Relaxed structures from a DFT study of NF3 adsorbed on amorphous Al2O3 with 7.2 F per nm²

They can include metastable forms and reference structures, such as a clean host or a free molecule. Learned potentials proposed many of the starting structures, and made any amorphous part.

A slab (Al36F11H6NO53), relaxed in r2SCAN+rVV10 with the first 52 atoms held:
107
Lattice="10.3634 0 0 -0.0736 10.699 0 0 0 28" pbc="T T F"
H 0.559 4.656 5
H 9.607 0.713 5.199
H 5.632 10.403 5.731
O 0.467 5.129 5.829
O 9.748 10.666 5.761
H 9.216 6.821 6.071
O 5.081 10.394 6.52
H 5.85 3.325 6.611
H 1.074 0.032 6.696
O 8.667 6.339 6.703
O 9.895 2.857 6.856
O 7.309 9.059 6.923
O 7.394 1.112 7.008
O 5.21 2.731 7.013
O 2.407 3.369 7.13
Al 9.449 4.684 7.081
Al 1.776 5.05 7.104
O 2.843 6.349 7.106
Al 8.641 10.293 7.097
O 1.708 0.529 7.281
Al 1.059 2.227 7.485
Al 5.694 1.061 7.626
O 7.882 4.029 7.639
O 9.609 8.793 7.656
Al 8.473 2.212 7.85
Al 5.698 9.097 7.78
Al 8.071 7.673 7.858
O 3.776 9.044 8.201
Al 3.864 3.176 8.336
O 0.419 4.942 8.326
O 9.387 0.712 8.424
Al 3.141 7.388 8.432
O 4.031 1.361 8.509
O 6.329 7.542 8.528
Al 2.936 10.63 8.5
O 5.972 10.427 8.972
Al 6.879 4.149 9.114
O 0.801 2.328 9.245
O 5.134 4.168 9.174
Al 10.305 8.272 9.16
O 1.593 7.613 9.329
O 9.011 7.104 9.36
O 7.605 2.534 9.503
O 2.728 4.054 9.619
Al 0.226 0.58 9.739
O 4.096 6.629 9.674
Al 0.954 4.024 9.782
O 1.936 10.629 9.955
O 7.274 5.504 10.122
Al 5.875 6.843 10.183
O 9.971 9.604 10.252
Al 4.009 4.947 10.604
Al 8.878 5.94 10.706
Al 5.889 10.098 10.681
O 10.066 4.601 10.89
Al 8.13 1.844 11.047
Al 1.994 7.239 11.04
O 9.809 1.265 11.231
O 6.343 8.384 11.203
O 7.011 0.563 11.473
O 2.487 5.628 11.53
O 5.218 5.713 11.639
O 0.311 7.435 11.65
Al 2.6 10.43 11.686
O 4.459 10.552 11.661
Al 10.078 9.138 11.902
O 2.774 8.528 11.981
O 8.049 3.239 12.121
O 2.293 1.427 12.329
O 5.217 2.494 12.306
O 8.616 5.903 12.529
O 0.902 10.178 12.593
Al 9.548 4.279 12.72
Al 0.442 1.194 12.759
Al 5.747 0.694 12.94
Al 7.06 8.495 12.94
O 8.844 8.514 12.945
F 0.407 2.993 12.95
Al 3.613 2.324 13.054
Al 6.631 3.171 13.204
Al 2.269 5.219 13.269
Al 9.98 6.952 13.335
Al 5.145 5.954 13.372
O 0.559 5.423 13.464
O 3.214 3.868 13.593
Al 2.773 8.133 13.721
O 6.609 9.997 13.689
O 6.486 7.068 13.786
O 3.479 6.515 13.852
O 6.176 4.653 14.005
F 4.266 1.02 14.055
O 9.51 1.153 14.06
O 6.81 1.685 14.086
F 1.073 7.869 14.147
Al 7.667 5.653 14.335
O 8.717 4.096 14.413
Al 7.901 0.411 14.685
F 3.449 9.279 14.672
F 9.052 6.727 14.847
Al 9.413 2.63 15.148
F 0.515 2.939 15.845
F 8.145 9.918 15.833
F 8.288 1.794 16.14
F 7.121 5.949 16.159
N 7.238 7.617 16.428
F 6.026 7.833 16.907
F 8.001 7.601 17.498

A slab (Al36F11H6NO53), relaxed in r2SCAN+rVV10 with the first 52 atoms held:
107
Lattice="10.3634 0 0 -0.0736 10.699 0 0 0 28" pbc="T T F"
H 0.559 4.656 5
H 9.607 0.713 5.199
H 5.632 10.403 5.731
O 0.467 5.129 5.829
O 9.748 10.666 5.761
H 9.216 6.821 6.071
O 5.081 10.394 6.52
H 5.85 3.325 6.611
H 1.074 0.032 6.696
O 8.667 6.339 6.703
O 9.895 2.857 6.856
O 7.309 9.059 6.923
O 7.394 1.112 7.008
O 5.21 2.731 7.013
O 2.407 3.369 7.13
Al 9.449 4.684 7.081
Al 1.776 5.05 7.104
O 2.843 6.349 7.106
Al 8.641 10.293 7.097
O 1.708 0.529 7.281
Al 1.059 2.227 7.485
Al 5.694 1.061 7.626
O 7.882 4.029 7.639
O 9.609 8.793 7.656
Al 8.473 2.212 7.85
Al 5.698 9.097 7.78
Al 8.071 7.673 7.858
O 3.776 9.044 8.201
Al 3.864 3.176 8.336
O 0.419 4.942 8.326
O 9.387 0.712 8.424
Al 3.141 7.388 8.432
O 4.031 1.361 8.509
O 6.329 7.542 8.528
Al 2.936 10.63 8.5
O 5.972 10.427 8.972
Al 6.879 4.149 9.114
O 0.801 2.328 9.245
O 5.134 4.168 9.174
Al 10.305 8.272 9.16
O 1.593 7.613 9.329
O 9.011 7.104 9.36
O 7.605 2.534 9.503
O 2.728 4.054 9.619
Al 0.226 0.58 9.739
O 4.096 6.629 9.674
Al 0.954 4.024 9.782
O 1.936 10.629 9.955
O 7.274 5.504 10.122
Al 5.875 6.843 10.183
O 9.971 9.604 10.252
Al 4.009 4.947 10.604
Al 8.878 5.94 10.706
Al 5.889 10.098 10.681
O 10.067 4.601 10.89
Al 8.13 1.844 11.047
Al 1.994 7.239 11.04
O 9.809 1.265 11.231
O 6.343 8.384 11.203
O 7.012 0.563 11.472
O 2.487 5.628 11.53
O 5.218 5.713 11.639
O 0.311 7.435 11.65
Al 2.6 10.43 11.686
O 4.459 10.552 11.661
Al 10.079 9.139 11.902
O 2.774 8.528 11.98
O 8.049 3.24 12.12
O 2.294 1.427 12.329
O 5.218 2.494 12.306
O 8.616 5.903 12.529
O 0.902 10.178 12.592
Al 9.549 4.279 12.72
Al 0.443 1.194 12.759
Al 5.748 0.694 12.94
F 0.408 2.993 12.95
Al 7.06 8.495 12.94
O 8.845 8.514 12.945
Al 3.614 2.324 13.053
Al 6.632 3.171 13.204
Al 2.27 5.219 13.269
Al 9.98 6.952 13.336
Al 5.146 5.953 13.372
O 0.559 5.424 13.465
O 3.215 3.869 13.592
Al 2.773 8.133 13.72
O 6.61 9.997 13.689
O 6.486 7.068 13.786
O 3.479 6.515 13.852
O 6.176 4.653 14.005
F 4.266 1.02 14.055
O 9.51 1.153 14.06
O 6.811 1.685 14.086
F 1.073 7.87 14.147
Al 7.667 5.653 14.334
O 8.717 4.096 14.412
Al 7.902 0.411 14.685
F 3.45 9.28 14.671
F 9.052 6.727 14.847
Al 9.413 2.63 15.148
F 0.515 2.94 15.845
F 8.147 9.918 15.832
F 8.289 1.794 16.14
F 7.121 5.947 16.16
N 7.237 7.612 16.433
F 6.024 7.828 16.908
F 7.998 7.593 17.505

A slab (Al36F11H6NO53), relaxed in r2SCAN+rVV10 with the first 52 atoms held:
107
Lattice="10.3634 0 0 -0.0736 10.699 0 0 0 28" pbc="T T F"
H 0.559 4.656 5
H 9.607 0.713 5.199
H 5.632 10.403 5.731
O 0.467 5.129 5.829
O 9.748 10.666 5.761
H 9.216 6.821 6.071
O 5.081 10.394 6.52
H 5.85 3.325 6.611
H 1.074 0.032 6.696
O 8.667 6.339 6.703
O 9.895 2.857 6.856
O 7.309 9.059 6.923
O 7.394 1.112 7.008
O 5.21 2.731 7.013
O 2.407 3.369 7.13
Al 9.449 4.684 7.081
Al 1.776 5.05 7.104
O 2.843 6.349 7.106
Al 8.641 10.293 7.097
O 1.708 0.529 7.281
Al 1.059 2.227 7.485
Al 5.694 1.061 7.626
O 7.882 4.029 7.639
O 9.609 8.793 7.656
Al 8.473 2.212 7.85
Al 5.698 9.097 7.78
Al 8.071 7.673 7.858
O 3.776 9.044 8.201
Al 3.864 3.176 8.336
O 0.419 4.942 8.326
O 9.387 0.712 8.424
Al 3.141 7.388 8.432
O 4.031 1.361 8.509
O 6.329 7.542 8.528
Al 2.936 10.63 8.5
O 5.972 10.427 8.972
Al 6.879 4.149 9.114
O 0.801 2.328 9.245
O 5.134 4.168 9.174
Al 10.305 8.272 9.16
O 1.593 7.613 9.329
O 9.011 7.104 9.36
O 7.605 2.534 9.503
O 2.728 4.054 9.619
Al 0.226 0.58 9.739
O 4.096 6.629 9.674
Al 0.954 4.024 9.782
O 1.936 10.629 9.955
O 7.274 5.504 10.122
Al 5.875 6.843 10.183
O 9.971 9.604 10.252
Al 4.009 4.947 10.604
Al 8.879 5.944 10.702
Al 5.892 10.091 10.683
O 10.068 4.607 10.888
Al 8.132 1.838 11.043
Al 1.985 7.237 11.042
O 9.812 1.268 11.227
O 6.342 8.375 11.213
O 7.016 0.558 11.47
O 2.481 5.627 11.529
O 5.214 5.713 11.644
O 0.301 7.429 11.654
Al 2.601 10.425 11.688
O 4.459 10.547 11.66
Al 10.07 9.137 11.903
O 2.765 8.524 11.981
O 8.053 3.24 12.108
O 2.302 1.423 12.332
O 5.223 2.488 12.3
O 8.61 5.897 12.527
O 0.897 10.177 12.588
Al 9.562 4.267 12.706
Al 0.452 1.198 12.752
Al 5.747 0.688 12.943
F 0.439 3.005 12.916
O 8.836 8.501 12.944
Al 7.05 8.488 12.965
Al 3.62 2.326 13.051
Al 6.639 3.156 13.195
Al 2.262 5.22 13.269
Al 5.125 5.94 13.38
Al 9.974 6.961 13.356
O 0.55 5.429 13.472
O 3.235 3.883 13.577
Al 2.76 8.139 13.724
O 6.596 9.995 13.686
O 6.479 7.048 13.81
O 3.465 6.52 13.858
O 9.522 1.18 14.039
O 6.18 4.642 13.996
F 4.274 1.034 14.061
O 6.825 1.677 14.079
Al 7.68 5.643 14.223
F 1.058 7.872 14.156
O 8.716 4.089 14.391
F 3.423 9.314 14.644
Al 7.924 0.397 14.67
F 8.995 6.713 14.855
Al 9.413 2.629 15.145
F 8.278 9.87 15.715
F 0.511 2.974 15.833
F 8.295 1.784 16.134
N 7.132 5.797 16.423
F 5.846 5.468 16.745
F 7.287 7.027 16.962
F 7.877 4.989 17.234

A slab (Al36F11H6NO53), relaxed in r2SCAN+rVV10 with the first 52 atoms held:
107
Lattice="10.3634 0 0 -0.0736 10.699 0 0 0 28" pbc="T T F"
H 0.559 4.656 5
H 9.607 0.713 5.199
H 5.632 10.403 5.731
O 0.467 5.129 5.829
O 9.748 10.666 5.761
H 9.216 6.821 6.071
O 5.081 10.394 6.52
H 5.85 3.325 6.611
H 1.074 0.032 6.696
O 8.667 6.339 6.703
O 9.895 2.857 6.856
O 7.309 9.059 6.923
O 7.394 1.112 7.008
O 5.21 2.731 7.013
O 2.407 3.369 7.13
Al 9.449 4.684 7.081
Al 1.776 5.05 7.104
O 2.843 6.349 7.106
Al 8.641 10.293 7.097
O 1.708 0.529 7.281
Al 1.059 2.227 7.485
Al 5.694 1.061 7.626
O 7.882 4.029 7.639
O 9.609 8.793 7.656
Al 8.473 2.212 7.85
Al 5.698 9.097 7.78
Al 8.071 7.673 7.858
O 3.776 9.044 8.201
Al 3.864 3.176 8.336
O 0.419 4.942 8.326
O 9.387 0.712 8.424
Al 3.141 7.388 8.432
O 4.031 1.361 8.509
O 6.329 7.542 8.528
Al 2.936 10.63 8.5
O 5.972 10.427 8.972
Al 6.879 4.149 9.114
O 0.801 2.328 9.245
O 5.134 4.168 9.174
Al 10.305 8.272 9.16
O 1.593 7.613 9.329
O 9.011 7.104 9.36
O 7.605 2.534 9.503
O 2.728 4.054 9.619
Al 0.226 0.58 9.739
O 4.096 6.629 9.674
Al 0.954 4.024 9.782
O 1.936 10.629 9.955
O 7.274 5.504 10.122
Al 5.875 6.843 10.183
O 9.971 9.604 10.252
Al 4.009 4.947 10.604
Al 8.883 5.943 10.69
Al 5.889 10.092 10.683
O 10.067 4.609 10.882
Al 8.13 1.836 11.044
Al 1.98 7.24 11.044
O 9.811 1.271 11.222
O 6.336 8.377 11.21
O 7.02 0.549 11.475
O 2.473 5.629 11.526
O 5.211 5.704 11.651
O 0.299 7.429 11.659
Al 2.602 10.426 11.69
O 4.46 10.55 11.662
Al 10.065 9.136 11.904
O 2.76 8.526 11.984
O 8.049 3.245 12.1
O 2.309 1.423 12.336
O 5.241 2.488 12.313
O 8.611 5.893 12.507
O 0.893 10.179 12.584
Al 0.452 1.202 12.749
Al 9.569 4.259 12.691
Al 5.759 0.689 12.947
F 0.461 3.017 12.886
O 8.826 8.484 12.931
Al 3.631 2.33 13.048
Al 7.04 8.492 12.964
Al 6.655 3.154 13.218
Al 2.25 5.223 13.265
Al 5.099 5.927 13.39
Al 9.961 6.968 13.372
O 0.538 5.433 13.477
O 3.257 3.901 13.552
Al 2.738 8.146 13.729
O 6.587 9.989 13.703
O 6.468 7.038 13.783
O 3.445 6.527 13.863
O 9.521 1.207 14.019
O 6.177 4.644 14.027
F 4.28 1.037 14.062
O 6.84 1.671 14.088
Al 7.678 5.641 14.118
F 1.034 7.876 14.167
O 8.697 4.082 14.366
F 3.388 9.333 14.643
Al 7.926 0.382 14.706
F 8.923 6.681 14.861
Al 9.414 2.633 15.129
F 8.5 9.798 15.562
F 0.512 3.004 15.803
F 8.333 1.746 16.137
F 5.594 9.45 16.541
N 6.171 10.691 16.579
F 5.165 0.819 16.774
F 6.846 0 17.809

A slab (Al36F11H6NO53), relaxed in r2SCAN+rVV10 with the first 52 atoms held:
107
Lattice="10.3634 0 0 -0.0736 10.699 0 0 0 28" pbc="T T F"
H 0.559 4.656 5
H 9.607 0.713 5.199
H 5.632 10.403 5.731
O 0.467 5.129 5.829
O 9.748 10.666 5.761
H 9.216 6.821 6.071
O 5.081 10.394 6.52
H 5.85 3.325 6.611
H 1.074 0.032 6.696
O 8.667 6.339 6.703
O 9.895 2.857 6.856
O 7.309 9.059 6.923
O 7.394 1.112 7.008
O 5.21 2.731 7.013
O 2.407 3.369 7.13
Al 9.449 4.684 7.081
Al 1.776 5.05 7.104
O 2.843 6.349 7.106
Al 8.641 10.293 7.097
O 1.708 0.529 7.281
Al 1.059 2.227 7.485
Al 5.694 1.061 7.626
O 7.882 4.029 7.639
O 9.609 8.793 7.656
Al 8.473 2.212 7.85
Al 5.698 9.097 7.78
Al 8.071 7.673 7.858
O 3.776 9.044 8.201
Al 3.864 3.176 8.336
O 0.419 4.942 8.326
O 9.387 0.712 8.424
Al 3.141 7.388 8.432
O 4.031 1.361 8.509
O 6.329 7.542 8.528
Al 2.936 10.63 8.5
O 5.972 10.427 8.972
Al 6.879 4.149 9.114
O 0.801 2.328 9.245
O 5.134 4.168 9.174
Al 10.305 8.272 9.16
O 1.593 7.613 9.329
O 9.011 7.104 9.36
O 7.605 2.534 9.503
O 2.728 4.054 9.619
Al 0.226 0.58 9.739
O 4.096 6.629 9.674
Al 0.954 4.024 9.782
O 1.936 10.629 9.955
O 7.274 5.504 10.122
Al 5.875 6.843 10.183
O 9.971 9.604 10.252
Al 4.009 4.947 10.604
Al 8.888 5.931 10.682
Al 5.886 10.079 10.676
O 10.028 4.558 10.868
Al 8.133 1.803 11.028
Al 1.959 7.305 11.028
O 9.817 1.248 11.241
O 6.355 8.362 11.196
O 2.351 5.664 11.361
O 7 0.548 11.479
O 0.272 7.416 11.648
O 4.455 10.502 11.63
O 5.127 5.698 11.747
Al 2.608 10.415 11.722
Al 10.032 9.114 11.897
O 2.742 8.527 12.039
O 8.023 3.177 12.111
O 5.16 2.38 12.543
O 8.598 5.861 12.489
O 2.323 1.327 12.551
O 0.858 10.132 12.585
Al 9.523 4.197 12.668
Al 0.457 1.151 12.791
F 3.051 3.805 12.763
F 0.446 2.973 12.88
Al 7.043 8.432 12.939
Al 5.759 0.61 12.984
Al 2.135 5.233 13.035
O 8.824 8.455 12.952
Al 6.658 3.055 13.258
Al 3.618 2.162 13.423
O 0.489 5.376 13.439
Al 9.925 6.933 13.358
Al 5.084 5.921 13.593
O 3.279 6.385 13.729
O 6.657 9.935 13.682
O 6.5 7.006 13.783
Al 2.673 8.05 13.759
O 6.223 4.571 13.955
F 4.329 0.649 14.099
O 9.545 1.151 14.081
Al 7.675 5.59 14.093
O 6.864 1.594 14.161
F 0.966 7.828 14.181
O 8.713 4.04 14.357
Al 7.969 0.314 14.668
F 3.415 9.014 14.842
F 3.44 2.917 14.95
F 8.922 6.625 14.855
Al 9.427 2.621 15.166
F 4.823 5.848 15.511
F 0.557 3.016 15.77
F 8.33 9.867 15.784
F 8.367 1.845 16.237
N 4.634 4.2 16.403
O 3.87 4.345 17.164
